Relaxed structures: I4/mcm Nb5Si3(110) on Pnma Co2Si(001)

2 cells of Nb5Si3(110) on 4 of Co2Si(001), with [1-11] along [010]; the film is strained by +1.7% and −3.6% in the plane and +0.8% along its normal. The learned potential PET-MAD placed the film on the substrate, for up to three pairs of terminations. DFT then relaxed up to 6 Å on each side of the interface, with the rest of the substrate held and the rest of the film rigid, and the same atoms of each slab alone.

The interface (64 Co, 40 Nb and 56 Si atoms), relaxed in r2SCAN+rVV10:
160
Lattice="-7.3186 0 0 -3.6593 -9.5954 0 0 0 40.32" pbc="T T F"
Co -10.064 -8.193 6.766
Co -6.404 -8.193 6.766
Co -6.405 -3.395 6.766
Co -2.745 -3.395 6.766
Si -6.407 -5.864 6.918
Si -2.747 -5.864 6.918
Si -6.407 -1.066 6.918
Si -2.747 -1.066 6.918
Co -8.235 -9.412 7.682
Co -4.576 -9.412 7.682
Co -8.235 -4.614 7.682
Co -4.576 -4.614 7.682
Co -8.236 -6.981 8.036
Co -4.577 -6.981 8.036
Co -4.577 -2.184 8.036
Co -0.918 -2.184 8.036
Si -10.064 -8.093 8.95
Si -6.405 -8.093 8.95
Si -6.405 -3.295 8.95
Si -2.746 -3.295 8.95
Co -6.405 -5.622 9.212
Co -2.745 -5.622 9.212
Co -6.405 -0.825 9.212
Co -2.745 -0.825 9.212
Co -8.235 -8.784 10.053
Co -4.576 -8.784 10.053
Co -8.235 -3.986 10.053
Co -4.576 -3.986 10.053
Si -8.233 -6.271 10.335
Si -4.574 -6.271 10.335
Si -4.574 -1.473 10.335
Si -0.915 -1.473 10.335
Co -10.063 -7.375 11.152
Co -6.404 -7.375 11.152
Co -6.404 -2.577 11.152
Co -2.744 -2.577 11.152
Co -6.404 -4.978 11.584
Co -2.745 -4.978 11.584
Co -6.404 -0.18 11.584
Co -2.745 -0.18 11.584
Si -8.233 -8.642 12.35
Si -4.574 -8.642 12.35
Si -8.233 -3.844 12.35
Si -4.574 -3.844 12.35
Co -8.233 -6.37 12.636
Co -4.574 -6.37 12.636
Co -4.574 -1.573 12.636
Co -0.915 -1.573 12.636
Co -10.063 -8.023 13.541
Co -6.404 -8.023 13.541
Co -6.404 -3.225 13.541
Co -2.744 -3.225 13.541
Si -6.404 -5.751 13.827
Si -2.744 -5.751 13.827
Si -6.404 -0.953 13.827
Si -2.745 -0.953 13.827
Co -8.236 -9.407 14.597
Co -4.57 -9.401 14.627
Co -8.233 -4.591 14.621
Co -4.574 -4.595 14.615
Co -8.231 -6.993 15.042
Co -4.585 -2.194 15.04
Co -4.568 -6.989 15.073
Co -0.911 -2.197 15.069
Si -10.098 -8.165 15.832
Si -6.366 -8.203 15.784
Si -2.738 -3.348 15.831
Si -6.417 -3.311 15.859
Co -6.401 -5.604 16.099
Co -2.719 -5.624 16.108
Co -2.711 -0.859 16.141
Co -6.457 -0.846 16.188
Co -8.231 -8.742 16.901
Co -8.219 -3.945 17.038
Co -4.596 -3.907 16.974
Co -4.571 -8.859 17.083
Si -4.602 -1.427 17.276
Si -8.211 -6.237 17.354
Si -4.546 -6.11 17.362
Si -0.913 -1.44 17.585
Co -6.302 -7.388 17.957
Co -10.126 -7.373 18.088
Co -2.771 -2.603 18.104
Co -6.422 -2.603 18.269
Co -6.41 -5.006 18.512
Co -2.602 -4.99 18.476
Co -2.903 -0.149 18.565
Co -6.354 -0.116 18.719
Si -8.304 -8.186 18.986
Si -4.356 -3.933 19.263
Si -8.282 -3.54 19.333
Si -4.703 -8.63 19.419
Co -4.579 -1.726 19.531
Co -4.428 -6.318 19.755
Co -6.831 -6.882 20.078
Co -2.349 -1.83 20.318
Nb -8.93 -6.017 20.535
Nb -6.886 -1.435 20.796
Nb -6.238 -4.4 20.929
Nb -7.758 -9.391 21.036
Nb -3.28 -8.218 21.704
Si -3.842 -5.266 21.712
Si -1.727 -0.344 21.847
Nb -1.589 -3.397 21.983
Nb -4.205 -2.527 22.032
Nb -5.828 -7.211 22.129
Si -8.329 -7.716 22.936
Si -7.499 -5.368 22.982
Si -6.558 -2.905 23.035
Si -5.605 -0.553 23.015
Nb -2.519 -5.878 23.983
Nb -5.13 -4.835 24.043
Nb -0.617 -1.039 24.096
Nb -3.233 -0.06 24.058
Si -4.621 -7.81 24.273
Si -2.856 -2.932 24.253
Nb -9.65 -8.59 25.103
Nb -6.978 -6.903 25.106
Nb -7.895 -3.848 25.128
Nb -5.149 -2.099 25.14
Si -7.705 -9.358 26.596
Nb -5.139 -8.944 26.596
Nb -4.229 -6.566 26.596
Si -8.986 -6.155 26.596
Si -5.875 -4.56 26.596
Nb -3.309 -4.147 26.596
Nb -2.4 -1.769 26.596
Si -7.156 -1.357 26.596
Nb -9.703 -8.615 28.065
Nb -6.989 -6.897 28.066
Nb -7.873 -3.817 28.065
Nb -5.159 -2.099 28.066
Si -4.687 -7.757 28.939
Si -2.857 -2.959 28.939
Nb -2.453 -5.845 29.112
Nb -5.089 -4.871 29.111
Nb -0.623 -1.047 29.112
Nb -3.259 -0.073 29.111
Si -8.346 -7.757 30.188
Si -7.43 -5.359 30.19
Si -6.516 -2.959 30.188
Si -5.6 -0.561 30.19
Nb -3.408 -8.23 31.147
Nb -5.965 -7.288 31.146
Nb -1.578 -3.432 31.147
Nb -4.135 -2.49 31.146
Si -3.774 -5.361 31.328
Si -1.944 -0.564 31.328
Nb -7.877 -9.304 32.33
Nb -8.816 -6.208 32.327
Nb -6.047 -4.507 32.33
Nb -6.986 -1.41 32.327
Nb -5.149 -8.977 33.593
Nb -4.223 -6.535 33.594
Nb -3.319 -4.179 33.593
Nb -2.393 -1.737 33.594
Si -9.913 -8.546 33.661
Si -6.78 -6.966 33.658
Si -8.083 -3.748 33.661
Si -4.95 -2.168 33.658

The strained slab of I4/mcm Nb5Si3(110) alone (40 Nb and 24 Si atoms), relaxed in r2SCAN+rVV10:
64
Lattice="-7.3186 0 0 -3.6593 -9.5954 0 0 0 25.92" pbc="T T F"
Nb -8.033 -9.226 6.637
Nb -8.618 -6.257 6.637
Nb -6.203 -4.428 6.637
Nb -6.788 -1.46 6.637
Si -3.752 -5.343 7.226
Si -1.922 -0.545 7.226
Nb -3.327 -8.236 7.643
Nb -6.006 -7.247 7.643
Nb -1.497 -3.439 7.643
Nb -4.176 -2.449 7.643
Si -8.326 -7.742 8.697
Si -7.411 -5.343 8.7
Si -6.496 -2.944 8.697
Si -5.581 -0.545 8.7
Nb -2.47 -5.828 9.605
Nb -5.033 -4.857 9.605
Nb -0.64 -1.03 9.605
Nb -3.204 -0.059 9.605
Si -4.666 -7.741 9.851
Si -2.837 -2.944 9.851
Nb -9.694 -8.599 10.748
Nb -6.957 -6.884 10.748
Nb -7.864 -3.801 10.748
Nb -5.127 -2.087 10.748
Si -7.686 -9.343 12.202
Nb -5.12 -8.93 12.203
Nb -4.21 -6.552 12.202
Si -8.967 -6.141 12.202
Si -5.856 -4.546 12.202
Nb -3.291 -4.133 12.203
Nb -2.381 -1.754 12.202
Si -7.137 -1.343 12.202
Nb -9.684 -8.601 13.672
Nb -6.97 -6.883 13.673
Nb -7.854 -3.803 13.672
Nb -5.141 -2.085 13.673
Si -4.668 -7.742 14.546
Si -2.839 -2.945 14.546
Nb -2.434 -5.83 14.718
Nb -5.07 -4.857 14.718
Nb -0.604 -1.033 14.718
Nb -3.24 -0.059 14.718
Si -8.327 -7.743 15.795
Si -7.411 -5.345 15.797
Si -6.497 -2.945 15.795
Si -5.581 -0.547 15.797
Nb -3.389 -8.216 16.754
Nb -5.946 -7.274 16.753
Nb -1.559 -3.418 16.754
Nb -4.116 -2.476 16.753
Si -3.755 -5.347 16.935
Si -1.925 -0.549 16.935
Nb -7.858 -9.29 17.936
Nb -8.797 -6.193 17.933
Nb -6.029 -4.493 17.936
Nb -6.967 -1.396 17.933
Nb -5.13 -8.963 19.2
Nb -4.204 -6.52 19.201
Nb -3.3 -4.165 19.2
Nb -2.375 -1.723 19.201
Si -9.894 -8.532 19.268
Si -6.761 -6.952 19.265
Si -8.064 -3.734 19.268
Si -4.932 -2.154 19.265

The interface (64 Co, 40 Nb and 56 Si atoms), relaxed in r2SCAN+rVV10:
160
Lattice="-7.3186 0 0 -3.6593 -9.5954 0 0 0 40.32" pbc="T T F"
Co -10.064 -8.193 6.647
Co -6.404 -8.193 6.647
Co -6.405 -3.395 6.647
Co -2.745 -3.395 6.647
Si -6.407 -5.864 6.8
Si -2.747 -5.864 6.8
Si -6.407 -1.066 6.8
Si -2.747 -1.066 6.8
Co -8.235 -9.412 7.563
Co -4.576 -9.412 7.563
Co -8.235 -4.614 7.563
Co -4.576 -4.614 7.563
Co -8.236 -6.981 7.917
Co -4.577 -6.981 7.917
Co -4.577 -2.184 7.917
Co -0.918 -2.184 7.917
Si -10.064 -8.093 8.831
Si -6.405 -8.093 8.831
Si -6.405 -3.295 8.831
Si -2.746 -3.295 8.831
Co -6.405 -5.622 9.094
Co -2.745 -5.622 9.094
Co -6.405 -0.825 9.094
Co -2.745 -0.825 9.094
Co -8.235 -8.784 9.934
Co -4.576 -8.784 9.934
Co -8.235 -3.986 9.934
Co -4.576 -3.986 9.934
Si -8.233 -6.271 10.216
Si -4.574 -6.271 10.216
Si -4.574 -1.473 10.216
Si -0.915 -1.473 10.216
Co -10.063 -7.375 11.033
Co -6.404 -7.375 11.033
Co -6.404 -2.577 11.033
Co -2.744 -2.577 11.033
Co -6.404 -4.978 11.465
Co -2.745 -4.978 11.465
Co -6.404 -0.18 11.465
Co -2.745 -0.18 11.465
Si -8.233 -8.642 12.232
Si -4.574 -8.642 12.232
Si -8.233 -3.844 12.232
Si -4.574 -3.844 12.232
Co -8.233 -6.37 12.517
Co -4.574 -6.37 12.517
Co -4.574 -1.573 12.517
Co -0.915 -1.573 12.517
Co -10.063 -8.023 13.423
Co -6.404 -8.023 13.423
Co -6.404 -3.225 13.423
Co -2.744 -3.225 13.423
Si -6.404 -5.751 13.708
Si -2.744 -5.751 13.708
Si -6.404 -0.953 13.708
Si -2.745 -0.953 13.708
Co -8.234 -9.395 14.491
Co -4.577 -9.392 14.515
Co -8.241 -4.615 14.476
Co -4.568 -4.598 14.488
Co -8.233 -7.007 14.916
Co -4.571 -2.194 14.945
Co -0.923 -2.211 14.869
Co -4.572 -6.995 14.962
Si -6.387 -8.15 15.724
Si -10.069 -8.127 15.735
Si -6.382 -3.318 15.719
Si -2.764 -3.346 15.719
Co -6.359 -5.61 16.002
Co -2.792 -5.621 16.05
Co -6.369 -0.81 16.01
Co -2.797 -0.818 16.009
Co -8.213 -3.935 16.795
Co -8.239 -8.749 16.896
Co -4.589 -3.968 16.901
Co -4.54 -8.794 16.951
Si -0.934 -1.509 16.988
Si -8.238 -6.229 17.07
Si -4.598 -1.418 17.322
Si -4.577 -6.238 17.367
Co -6.4 -7.412 17.954
Co -2.773 -2.621 18.011
Co -6.456 -2.54 18.045
Co -10.032 -7.361 18.053
Co -6.436 -4.929 18.359
Co -2.78 -0.163 18.402
Co -6.374 -0.112 18.472
Co -3.037 -5.082 18.904
Si -8.366 -3.817 18.966
Si -4.671 -3.567 19.098
Si -4.646 -8.413 19.223
Co -0.952 -1.349 19.199
Si -8.196 -8.676 19.261
Co -8.109 -6.41 19.28
Co -4.405 -1.39 19.748
Co -5.383 -6.379 19.952
Si -2.36 -0.732 20.848
Nb -9.966 -7.347 20.859
Nb -6.786 -0.325 21.01
Si -3.976 -5.109 21.077
Si -7.187 -7.085 21.181
Nb -8.774 -5.01 21.248
Nb -7.884 -2.647 21.242
Si -5.373 -2.49 21.34
Nb -7.886 -9.539 22.418
Nb -5.121 -7.765 22.456
Nb -6.069 -4.751 22.537
Nb -3.252 -2.966 22.585
Si -10.146 -8.599 23.314
Si -8.314 -3.826 23.526
Nb -1.37 -0.916 23.537
Nb -8.007 -6.755 23.647
Nb -3.243 -5.773 23.632
Nb -6.122 -1.891 23.735
Si -6.505 -8.64 24.587
Si -5.61 -6.265 24.622
Si -4.684 -3.847 24.635
Si -3.739 -1.415 24.622
Nb -4.148 -8.147 25.649
Nb -8.87 -9.132 25.66
Nb -7.033 -4.349 25.709
Nb -2.336 -3.333 25.698
Si -9.261 -6.221 25.885
Si -7.463 -1.435 25.885
Nb -6.962 -7.095 26.742
Nb -4.248 -5.377 26.742
Nb -5.132 -2.297 26.742
Nb -2.419 -0.579 26.742
Si -8.076 -9.433 28.214
Si -4.965 -7.838 28.214
Nb -9.718 -7.425 28.214
Nb -8.808 -5.047 28.214
Si -6.246 -4.635 28.214
Si -3.135 -3.04 28.214
Nb -7.888 -2.627 28.214
Nb -6.978 -0.249 28.214
Nb -6.979 -7.092 29.641
Nb -4.231 -5.383 29.641
Nb -5.15 -2.294 29.641
Nb -2.401 -0.585 29.641
Si -9.266 -6.238 30.527
Si -7.436 -1.44 30.527
Nb -8.89 -9.113 30.771
Nb -4.147 -8.161 30.771
Nb -7.06 -4.315 30.771
Nb -2.318 -3.363 30.771
Si -6.518 -8.636 31.701
Si -5.603 -6.238 31.698
Si -4.688 -3.839 31.701
Si -3.774 -1.44 31.698
Nb -7.929 -6.731 32.739
Nb -3.279 -5.748 32.736
Nb -6.099 -1.933 32.739
Nb -1.449 -0.95 32.736
Si -10.181 -8.638 33.178
Si -8.351 -3.84 33.178
Nb -7.717 -9.559 33.765
Nb -5.323 -7.717 33.764
Nb -5.887 -4.762 33.765
Nb -3.494 -2.92 33.764

The strained slab of I4/mcm Nb5Si3(110) alone (40 Nb and 24 Si atoms), relaxed in r2SCAN+rVV10:
64
Lattice="-7.3186 0 0 -3.6593 -9.5954 0 0 0 25.92" pbc="T T F"
Nb -9.741 -7.445 6.678
Si -7.196 -7.026 6.663
Si -4.029 -5.417 6.663
Nb -8.805 -5.002 6.68
Nb -7.911 -2.648 6.678
Si -5.366 -2.228 6.663
Si -2.2 -0.62 6.663
Nb -6.975 -0.204 6.68
Nb -7.926 -9.478 7.957
Nb -5.13 -7.767 7.957
Nb -6.096 -4.68 7.957
Nb -3.301 -2.969 7.957
Si -10.188 -8.624 8.96
Si -8.359 -3.827 8.96
Nb -8.004 -6.712 9.178
Nb -3.224 -5.738 9.177
Nb -6.174 -1.914 9.178
Nb -1.394 -0.94 9.177
Si -6.529 -8.623 10.11
Si -5.613 -6.224 10.101
Si -4.699 -3.825 10.11
Si -3.784 -1.426 10.101
Nb -8.88 -9.132 11.172
Nb -4.177 -8.114 11.172
Nb -7.051 -4.334 11.172
Nb -2.347 -3.317 11.172
Si -9.273 -6.224 11.4
Si -7.443 -1.427 11.4
Nb -6.97 -7.083 12.238
Nb -4.257 -5.365 12.238
Nb -5.141 -2.285 12.238
Nb -2.428 -0.568 12.238
Si -8.084 -9.421 13.71
Si -4.973 -7.826 13.71
Nb -9.727 -7.413 13.71
Nb -8.817 -5.035 13.71
Si -6.255 -4.624 13.71
Si -3.144 -3.029 13.71
Nb -7.897 -2.616 13.71
Nb -6.987 -0.237 13.71
Nb -6.988 -7.08 15.137
Nb -4.239 -5.371 15.137
Nb -5.159 -2.283 15.137
Nb -2.41 -0.573 15.137
Si -9.274 -6.226 16.023
Si -7.445 -1.429 16.023
Nb -8.898 -9.101 16.267
Nb -4.156 -8.149 16.267
Nb -7.069 -4.303 16.267
Nb -2.327 -3.351 16.267
Si -6.526 -8.625 17.197
Si -5.612 -6.226 17.194
Si -4.697 -3.827 17.197
Si -3.782 -1.429 17.194
Nb -7.937 -6.719 18.235
Nb -3.288 -5.736 18.232
Nb -6.108 -1.921 18.235
Nb -1.458 -0.938 18.232
Si -10.189 -8.626 18.674
Si -8.36 -3.829 18.674
Nb -7.725 -9.548 19.261
Nb -5.332 -7.706 19.26
Nb -5.896 -4.75 19.261
Nb -3.502 -2.908 19.26

The interface (64 Co, 40 Nb and 56 Si atoms), relaxed in r2SCAN+rVV10:
160
Lattice="-7.3186 0 0 -3.6593 -9.5954 0 0 0 40.32" pbc="T T F"
Co -10.064 -8.193 6.689
Co -6.404 -8.193 6.689
Co -6.405 -3.395 6.689
Co -2.745 -3.395 6.689
Si -6.407 -5.864 6.841
Si -2.747 -5.864 6.841
Si -6.407 -1.066 6.841
Si -2.747 -1.066 6.841
Co -8.235 -9.412 7.604
Co -4.576 -9.412 7.604
Co -8.235 -4.614 7.604
Co -4.576 -4.614 7.604
Co -8.236 -6.981 7.959
Co -4.577 -6.981 7.959
Co -4.577 -2.184 7.959
Co -0.918 -2.184 7.959
Si -10.064 -8.093 8.873
Si -6.405 -8.093 8.873
Si -6.405 -3.295 8.873
Si -2.746 -3.295 8.873
Co -6.405 -5.622 9.135
Co -2.745 -5.622 9.135
Co -6.405 -0.825 9.135
Co -2.745 -0.825 9.135
Co -8.235 -8.784 9.975
Co -4.576 -8.784 9.975
Co -8.235 -3.986 9.975
Co -4.576 -3.986 9.975
Si -8.233 -6.271 10.257
Si -4.574 -6.271 10.257
Si -4.574 -1.473 10.257
Si -0.915 -1.473 10.257
Co -10.063 -7.375 11.074
Co -6.404 -7.375 11.074
Co -6.404 -2.577 11.074
Co -2.744 -2.577 11.074
Co -6.404 -4.978 11.506
Co -2.745 -4.978 11.506
Co -6.404 -0.18 11.506
Co -2.745 -0.18 11.506
Si -8.233 -8.642 12.273
Si -4.574 -8.642 12.273
Si -8.233 -3.844 12.273
Si -4.574 -3.844 12.273
Co -8.233 -6.37 12.559
Co -4.574 -6.37 12.559
Co -4.574 -1.573 12.559
Co -0.915 -1.573 12.559
Co -10.063 -8.023 13.464
Co -6.404 -8.023 13.464
Co -6.404 -3.225 13.464
Co -2.744 -3.225 13.464
Si -6.404 -5.751 13.75
Si -2.744 -5.751 13.75
Si -6.404 -0.953 13.75
Si -2.745 -0.953 13.75
Co -4.582 -9.418 14.507
Co -8.232 -4.587 14.523
Co -4.578 -4.593 14.536
Co -8.23 -9.401 14.557
Co -4.585 -7.022 14.909
Co -8.226 -6.992 14.973
Co -4.579 -2.189 15.013
Co -0.926 -2.191 14.989
Si -6.426 -8.157 15.767
Si -10.046 -8.143 15.751
Si -6.396 -3.332 15.758
Si -2.779 -3.326 15.765
Co -6.44 -5.615 16.041
Co -2.724 -5.617 16.008
Co -6.413 -0.819 16.08
Co -2.746 -0.828 16.13
Co -4.565 -8.799 16.845
Co -8.263 -3.882 16.895
Co -8.259 -8.725 16.978
Si -4.576 -6.353 17.021
Co -4.589 -4.044 16.953
Si -8.232 -6.19 17.282
Si -4.587 -1.356 17.357
Si -0.918 -1.437 17.387
Co -10.017 -7.339 18.039
Co -6.393 -2.584 18.031
Co -6.446 -7.38 18.064
Co -2.821 -2.56 18.124
Co -2.681 -4.915 18.344
Co -6.509 -4.965 18.43
Co -6.346 -0.144 18.573
Si -4.514 -8.33 18.913
Co -2.656 -0.179 18.868
Si -8.198 -3.716 19.121
Co -4.607 -6.048 19.19
Si -4.705 -3.741 19.201
Si -8.183 -8.513 19.314
Co -8.279 -6.176 19.72
Co -4.738 -1.619 19.781
Co -7.503 -1.723 20.073
Si -2.446 -2.201 20.376
Si -3.02 -5.056 20.539
Si -5.137 -9.545 20.782
Si -4.196 -7.202 20.944
Nb -9.959 -9.149 21.442
Nb -5.64 -5.223 21.561
Si -7.725 -7.141 21.731
Nb -8.186 -4.179 21.709
Si -6.013 -2.361 21.677
Nb -3.758 -0.382 21.748
Nb -3.655 -3.259 22.513
Nb -2.73 -6.311 22.766
Nb -0.973 -1.499 22.75
Nb -5.538 -7.993 22.876
Si -3.482 -8.783 24.135
Si -4.771 -5.509 24.127
Nb -6.435 -3.522 24.122
Nb -5.526 -1.18 24.122
Nb -8.262 -8.322 24.16
Nb -7.358 -5.932 24.166
Si -1.716 -3.91 24.167
Si -2.971 -0.777 24.208
Nb -2.8 -6.293 25.643
Nb -3.694 -3.198 25.614
Nb -0.951 -1.473 25.638
Nb -5.499 -7.989 25.661
Si -7.808 -7.136 26.511
Si -5.979 -2.338 26.511
Nb -10.024 -9.052 26.697
Nb -5.59 -5.221 26.697
Nb -8.194 -4.254 26.697
Nb -3.76 -0.423 26.697
Si -5.061 -9.532 27.739
Si -4.147 -7.134 27.74
Si -3.232 -4.734 27.739
Si -2.317 -2.337 27.74
Nb -6.505 -7.62 28.786
Nb -9.11 -6.653 28.783
Nb -4.676 -2.822 28.786
Nb -7.28 -1.855 28.783
Si -8.725 -9.538 28.97
Si -6.895 -4.74 28.97
Nb -3.707 -8.67 29.844
Nb -4.59 -5.598 29.841
Nb -1.878 -3.872 29.844
Nb -2.76 -0.8 29.841
Nb -8.268 -8.351 31.313
Si -5.716 -7.933 31.278
Si -2.585 -6.343 31.278
Nb -7.346 -5.925 31.316
Nb -6.438 -3.554 31.313
Si -3.886 -3.136 31.278
Si -0.756 -1.546 31.278
Nb -5.517 -1.127 31.316
Nb -3.715 -8.671 32.725
Nb -4.586 -5.612 32.722
Nb -1.885 -3.873 32.725
Nb -2.756 -0.814 32.722
Si -8.72 -9.531 33.736
Nb -6.512 -7.63 33.679
Nb -9.095 -6.656 33.678
Si -6.89 -4.734 33.736
Nb -4.682 -2.833 33.679
Nb -7.265 -1.858 33.678

The strained slab of I4/mcm Nb5Si3(110) alone (40 Nb and 24 Si atoms), relaxed in r2SCAN+rVV10:
64
Lattice="-7.3186 0 0 -3.6593 -9.5954 0 0 0 26.88" pbc="T T F"
Si -5.097 -9.532 6.868
Si -4.182 -7.133 6.852
Si -3.267 -4.735 6.868
Si -2.352 -2.336 6.852
Nb -10.075 -9.034 7.944
Nb -5.607 -5.232 7.944
Nb -8.246 -4.236 7.944
Nb -3.777 -0.435 7.944
Si -7.841 -7.133 8.025
Si -6.011 -2.336 8.025
Nb -5.56 -7.977 8.944
Nb -2.803 -6.29 8.943
Nb -3.731 -3.179 8.944
Nb -0.973 -1.493 8.943
Si -3.559 -8.724 10.411
Nb -8.295 -8.325 10.429
Nb -7.387 -5.941 10.428
Si -4.803 -5.542 10.411
Si -1.73 -3.926 10.411
Nb -6.465 -3.528 10.429
Nb -5.557 -1.143 10.428
Si -2.974 -0.744 10.411
Nb -5.541 -7.988 11.905
Nb -2.822 -6.276 11.906
Nb -3.712 -3.19 11.905
Nb -0.992 -1.478 11.906
Si -7.842 -7.133 12.771
Si -6.012 -2.335 12.771
Nb -10.057 -9.049 12.957
Nb -5.623 -5.218 12.957
Nb -8.228 -4.251 12.957
Nb -3.794 -0.42 12.957
Si -5.095 -9.529 14
Si -4.181 -7.131 14.001
Si -3.265 -4.731 14
Si -2.351 -2.334 14.001
Nb -6.539 -7.617 15.047
Nb -9.143 -6.65 15.044
Nb -4.71 -2.819 15.047
Nb -7.314 -1.852 15.044
Si -8.759 -9.535 15.231
Si -6.929 -4.737 15.231
Nb -3.741 -8.667 16.105
Nb -4.624 -5.595 16.101
Nb -1.912 -3.869 16.105
Nb -2.794 -0.797 16.101
Si -5.75 -7.93 17.539
Si -2.619 -6.34 17.538
Si -3.92 -3.133 17.539
Si -0.79 -1.542 17.538
Nb -8.302 -8.348 17.574
Nb -7.38 -5.922 17.577
Nb -6.472 -3.551 17.574
Nb -5.551 -1.124 17.577
Nb -3.749 -8.668 18.986
Nb -4.62 -5.609 18.982
Nb -1.919 -3.87 18.986
Nb -2.79 -0.811 18.982
Nb -6.546 -7.627 19.94
Nb -9.129 -6.653 19.938
Nb -4.716 -2.829 19.94
Nb -7.299 -1.855 19.938
Si -8.754 -9.528 19.997
Si -6.924 -4.73 19.997
